Relaxed structures: HfNI on Mo0.75W0.25S2

In the stack, the two sheets are strained by up to about 3% to share a cell.

The stack (Hf26I26Mo12N26S32W4), relaxed in r2SCAN+rVV10:
126
Lattice="12.9998 0 0 -6.4999 11.2581 0 0 0 27.632" pbc="T T F"
S 0.005 1.877 7.029
S 3.245 1.881 7.024
S 6.506 1.879 7.027
S 9.745 1.88 7.025
S -1.629 4.69 7.023
S 1.627 4.684 7.026
S 4.874 4.691 7.027
S 8.125 4.686 7.027
S -3.248 7.507 7.022
S -0.004 7.507 7.016
S 3.256 7.504 7.026
S 6.493 7.509 7.024
S -4.878 10.323 7.025
S -1.623 10.318 7.021
S 1.626 10.321 7.022
S 4.877 10.315 7.028
W -1.625 8.445 8.548
Mo -1.626 2.822 8.56
W 1.625 2.814 8.559
Mo 4.877 2.822 8.56
W 8.126 2.815 8.559
Mo -3.246 5.628 8.557
Mo -0.009 5.624 8.554
Mo 3.255 5.623 8.561
Mo 6.493 5.627 8.561
Mo 1.625 8.448 8.553
W 4.874 8.443 8.559
Mo -4.876 8.454 8.556
Mo -6.494 11.255 8.563
Mo -3.254 11.256 8.556
Mo 0.01 11.254 8.555
Mo 3.245 11.253 8.559
S 0.004 1.879 10.098
S 3.25 1.879 10.09
S 6.51 1.876 10.093
S 9.744 1.878 10.092
S -1.632 4.696 10.092
S 1.621 4.684 10.092
S 4.874 4.69 10.101
S 8.125 4.69 10.095
S -3.245 7.514 10.083
S -0.008 7.505 10.076
S 3.252 7.501 10.091
S 6.495 7.511 10.091
S -4.871 10.325 10.094
S -1.617 10.315 10.081
S 1.625 10.313 10.09
S 4.877 10.312 10.097
I 11.31 0.749 13.659
I 1.807 1.612 13.661
I 5.304 2.482 13.661
I 8.81 3.343 13.661
I -0.683 4.209 13.665
I 2.815 5.081 13.663
I 6.311 5.941 13.659
I -3.188 6.801 13.672
I 0.314 7.679 13.676
I 3.813 8.547 13.664
I 7.307 9.403 13.663
I -2.197 10.272 13.674
I 1.306 11.146 13.669
Hf 5.809 0.459 15.88
Hf 9.309 1.326 15.879
Hf -0.19 2.19 15.878
Hf 3.31 3.057 15.878
Hf 6.809 3.923 15.878
Hf -2.69 4.789 15.88
Hf 0.811 5.654 15.88
Hf 4.31 6.52 15.879
Hf 7.809 7.386 15.88
Hf -1.69 8.252 15.882
Hf 1.81 9.119 15.881
Hf 5.31 9.985 15.878
Hf -4.19 10.851 15.879
N 0.309 0.17 16.299
N 3.809 1.037 16.3
N 7.309 1.903 16.3
N 10.81 2.768 16.3
N 1.311 3.634 16.299
N 4.811 4.5 16.301
N 8.309 5.365 16.301
N -1.189 6.231 16.301
N 2.311 7.098 16.301
N 5.809 7.963 16.3
N -3.691 8.83 16.301
N -0.19 9.697 16.301
N 3.311 10.564 16.3
N 5.81 0.459 18.045
N 9.31 1.325 18.044
N -0.19 2.191 18.045
N 3.31 3.057 18.044
N 6.81 3.922 18.045
N -2.69 4.789 18.045
N 0.811 5.654 18.045
N 4.31 6.52 18.045
N 7.81 7.387 18.045
N -1.69 8.252 18.046
N 1.81 9.12 18.045
N 5.31 9.985 18.045
N -4.19 10.85 18.045
Hf 0.31 0.17 18.466
Hf 3.81 1.036 18.466
Hf 7.31 1.902 18.466
Hf 10.81 2.768 18.466
Hf 1.31 3.634 18.466
Hf 4.81 4.5 18.466
Hf 8.309 5.366 18.466
Hf -1.19 6.232 18.466
Hf 2.31 7.098 18.466
Hf 5.81 7.964 18.466
Hf -3.69 8.83 18.466
Hf -0.19 9.696 18.466
Hf 3.31 10.563 18.466
I 11.31 0.747 20.679
I 1.81 1.613 20.679
I 5.31 2.479 20.679
I 8.81 3.345 20.679
I -0.69 4.212 20.679
I 2.81 5.077 20.679
I 6.31 5.944 20.679
I -3.19 6.81 20.679
I 0.31 7.675 20.679
I 3.81 8.541 20.679
I 7.31 9.407 20.679
I -2.19 10.274 20.679
I 1.31 11.139 20.679
